Relaxed structures from a DFT study of SiH3Cl adsorbed on Si-terminated NbSi2(10-12)

They can include metastable forms and reference structures, such as a clean host or a free molecule. Learned potentials proposed many of the starting structures, and made any amorphous part.

A slab (ClH3Nb27Si61), relaxed in rev-vdW-DF2 with the first 45 atoms held:
92
Lattice="14.3393 0 0 -4.658 10.7008 0 0 0 22.5" pbc="T T F"
Si 10.837 1.617 6
Si 6.56 2.243 6.037
Si -0.275 5.184 6
Si 9.787 5.81 6.037
Si 2.952 8.751 6
Si -1.325 9.377 6.037
Si 13.782 0.504 6.487
Si 2.67 4.071 6.487
Si 5.897 7.638 6.487
Nb 8.364 0.541 6.881
Si 4.105 1.081 6.863
Nb 11.592 4.108 6.881
Si 7.332 4.648 6.863
Nb 0.479 7.674 6.881
Si 10.559 8.215 6.863
Nb 0.284 2.986 7.313
Nb 3.511 6.553 7.313
Nb 6.738 10.12 7.313
Nb 1.702 0.082 7.744
Nb 4.929 3.648 7.744
Nb 8.156 7.215 7.744
Si 9.119 3.031 7.763
Si -1.993 6.598 7.763
Si 1.234 10.165 7.763
Si 12.238 1.901 8.138
Si 1.126 5.468 8.138
Si 4.353 9.035 8.138
Si 6.803 2.023 8.588
Si 2.526 2.649 8.626
Si 10.03 5.59 8.588
Si 5.753 6.216 8.626
Si -1.082 9.157 8.588
Si 8.981 9.783 8.626
Si 9.748 0.911 9.076
Si -1.364 4.478 9.076
Si 1.863 8.045 9.076
Nb 4.331 0.947 9.47
Si 0.071 1.487 9.451
Nb 7.558 4.514 9.47
Si 3.298 5.054 9.451
Nb 10.785 8.081 9.47
Si 6.525 8.621 9.451
Nb 10.589 3.393 9.901
Nb -0.523 6.96 9.901
Nb 2.704 10.526 9.901
Nb 12.009 0.5 10.318
Si 5.077 3.418 10.317
Nb 0.891 4.058 10.311
Si 8.333 6.999 10.348
Nb 4.117 7.633 10.304
Si -2.802 10.562 10.325
Si 8.217 2.307 10.712
Si 0.332 9.447 10.701
Si 11.443 5.871 10.752
Si 12.834 3.074 11.177
Si 5.932 5.984 11.186
Si 1.731 6.63 11.165
Si 9.164 9.535 11.243
Si 4.947 10.205 11.185
Si 2.724 2.429 11.261
Si 5.7 1.326 11.713
Si 8.931 4.896 11.7
Si -2.17 8.456 11.694
Nb 0.3 1.384 12.04
Nb 3.535 4.945 12.036
Nb 6.744 8.519 12.035
Si 10.475 1.879 12.207
Si -0.632 5.446 12.199
Si 2.587 9.029 12.206
Nb 3.358 0.202 12.416
Nb 6.57 3.78 12.398
Nb 9.822 7.322 12.545
Nb 0.109 8.032 12.846
Nb 7.957 0.867 12.86
Si 4.389 7.348 12.941
Si 12.256 0.196 12.968
Si 1.162 3.806 12.95
Nb 11.176 4.471 12.966
Si 4.197 2.634 13.216
Si 7.299 6.22 13.169
Si -3.686 9.817 13.162
Si 8.872 3.223 13.528
Si 12.788 2.548 13.562
Si 1.732 6.194 13.565
Si -2.046 6.899 13.583
Si 4.882 9.701 13.584
Si 1.038 10.43 13.601
H 9.492 7.579 14.402
H 11.051 4.702 14.873
Si 10.177 6.111 14.928
H 11.017 6.737 15.991
Cl 8.519 5.432 16.079

A slab (ClH3Nb27Si61), relaxed in rev-vdW-DF2 with the first 45 atoms held:
92
Lattice="14.3393 0 0 -4.658 10.7008 0 0 0 22.5" pbc="T T F"
Si 10.837 1.617 6
Si 6.56 2.243 6.037
Si -0.275 5.184 6
Si 9.787 5.81 6.037
Si 2.952 8.751 6
Si -1.325 9.377 6.037
Si 13.782 0.504 6.487
Si 2.67 4.071 6.487
Si 5.897 7.638 6.487
Nb 8.364 0.541 6.881
Si 4.105 1.081 6.863
Nb 11.592 4.108 6.881
Si 7.332 4.648 6.863
Nb 0.479 7.674 6.881
Si 10.559 8.215 6.863
Nb 0.284 2.986 7.313
Nb 3.511 6.553 7.313
Nb 6.738 10.12 7.313
Nb 1.702 0.082 7.744
Nb 4.929 3.648 7.744
Nb 8.156 7.215 7.744
Si 9.119 3.031 7.763
Si -1.993 6.598 7.763
Si 1.234 10.165 7.763
Si 12.238 1.901 8.138
Si 1.126 5.468 8.138
Si 4.353 9.035 8.138
Si 6.803 2.023 8.588
Si 2.526 2.649 8.626
Si 10.03 5.59 8.588
Si 5.753 6.216 8.626
Si -1.082 9.157 8.588
Si 8.981 9.783 8.626
Si 9.748 0.911 9.076
Si -1.364 4.478 9.076
Si 1.863 8.045 9.076
Nb 4.331 0.947 9.47
Si 0.071 1.487 9.451
Nb 7.558 4.514 9.47
Si 3.298 5.054 9.451
Nb 10.785 8.081 9.47
Si 6.525 8.621 9.451
Nb 10.589 3.393 9.901
Nb -0.523 6.96 9.901
Nb 2.704 10.526 9.901
Nb 12.004 0.498 10.304
Si 5.084 3.428 10.326
Nb 0.897 4.066 10.316
Si 8.305 6.987 10.32
Nb 4.118 7.624 10.31
Si -2.782 10.567 10.348
Si 8.219 2.311 10.7
Si 11.445 5.872 10.71
Si 0.331 9.439 10.754
Si 2.708 2.401 11.245
Si 12.833 3.069 11.184
Si 1.723 6.638 11.174
Si 9.166 9.552 11.197
Si 4.958 10.2 11.169
Si 5.954 5.997 11.259
Si 5.717 1.326 11.689
Si 8.929 4.895 11.712
Si -2.183 8.462 11.696
Nb 0.29 1.384 12.037
Nb 3.527 4.95 12.041
Nb 6.761 8.513 12.037
Si 10.472 1.895 12.208
Si -0.635 5.444 12.21
Si 2.604 9.008 12.199
Nb 6.588 3.77 12.416
Nb 9.803 7.345 12.405
Nb 3.368 0.184 12.544
Nb 7.991 0.898 12.847
Si 12.272 0.214 12.94
Nb 11.186 4.437 12.861
Si 4.395 7.373 12.949
Si 1.142 3.764 12.966
Nb 0.067 8.04 12.97
Si 4.205 2.682 13.161
Si 7.423 6.203 13.218
Si -3.802 9.785 13.179
Si -2.237 6.793 13.525
Si 12.77 2.57 13.583
Si 8.924 3.295 13.599
Si 1.685 6.121 13.559
Si 4.952 9.76 13.572
Si 1.177 10.461 13.577
H 3.01 0.423 14.389
H -0.079 8.268 14.868
Si -1.065 9.609 14.894
H -2.257 9.093 15.632
Cl 0.055 10.497 16.466

A slab (ClH3Nb27Si61), relaxed in rev-vdW-DF2 with the first 45 atoms held:
92
Lattice="14.3393 0 0 -4.658 10.7008 0 0 0 22.5" pbc="T T F"
Si 10.837 1.617 6
Si 6.56 2.243 6.037
Si -0.275 5.184 6
Si 9.787 5.81 6.037
Si 2.952 8.751 6
Si -1.325 9.377 6.037
Si 13.782 0.504 6.487
Si 2.67 4.071 6.487
Si 5.897 7.638 6.487
Nb 8.364 0.541 6.881
Si 4.105 1.081 6.863
Nb 11.592 4.108 6.881
Si 7.332 4.648 6.863
Nb 0.479 7.674 6.881
Si 10.559 8.215 6.863
Nb 0.284 2.986 7.313
Nb 3.511 6.553 7.313
Nb 6.738 10.12 7.313
Nb 1.702 0.082 7.744
Nb 4.929 3.648 7.744
Nb 8.156 7.215 7.744
Si 9.119 3.031 7.763
Si -1.993 6.598 7.763
Si 1.234 10.165 7.763
Si 12.238 1.901 8.138
Si 1.126 5.468 8.138
Si 4.353 9.035 8.138
Si 6.803 2.023 8.588
Si 2.526 2.649 8.626
Si 10.03 5.59 8.588
Si 5.753 6.216 8.626
Si -1.082 9.157 8.588
Si 8.981 9.783 8.626
Si 9.748 0.911 9.076
Si -1.364 4.478 9.076
Si 1.863 8.045 9.076
Nb 4.331 0.947 9.47
Si 0.071 1.487 9.451
Nb 7.558 4.514 9.47
Si 3.298 5.054 9.451
Nb 10.785 8.081 9.47
Si 6.525 8.621 9.451
Nb 10.589 3.393 9.901
Nb -0.523 6.96 9.901
Nb 2.704 10.526 9.901
Nb 12.006 0.497 10.304
Si 5.081 3.424 10.323
Nb 0.891 4.061 10.314
Si 8.316 6.992 10.349
Nb 4.119 7.633 10.309
Si -2.788 10.576 10.314
Si 8.222 2.306 10.709
Si 0.335 9.441 10.706
Si 11.453 5.856 10.754
Si 12.826 3.075 11.184
Si 5.944 5.992 11.2
Si 1.726 6.636 11.175
Si 9.17 9.539 11.23
Si 4.946 10.211 11.187
Si 2.728 2.433 11.255
Si 5.707 1.334 11.709
Si 8.954 4.893 11.683
Si -2.179 8.458 11.688
Nb 0.297 1.387 12.028
Nb 3.538 4.95 12.039
Nb 6.747 8.524 12.028
Si 10.479 1.881 12.209
Si -0.63 5.45 12.22
Si 2.584 9.032 12.206
Nb 3.366 0.204 12.413
Nb 6.584 3.789 12.408
Nb 9.805 7.327 12.555
Si 12.273 0.192 12.939
Nb 7.962 0.877 12.857
Nb 0.095 8.032 12.866
Si 1.169 3.805 12.955
Nb 11.194 4.462 12.974
Si 4.393 7.347 12.951
Si -3.654 9.859 13.126
Si 4.196 2.639 13.214
Si 7.344 6.231 13.19
Si 8.893 3.228 13.541
Si 12.841 2.568 13.564
Si 1.723 6.192 13.576
Si -2.099 6.902 13.559
Si 4.873 9.699 13.582
Si 1.036 10.43 13.593
H 9.996 8.716 14.035
Si 9.573 6.137 14.992
H 8.524 5.218 15.545
Cl 11.326 4.94 15.678
H 9.66 7.25 15.997
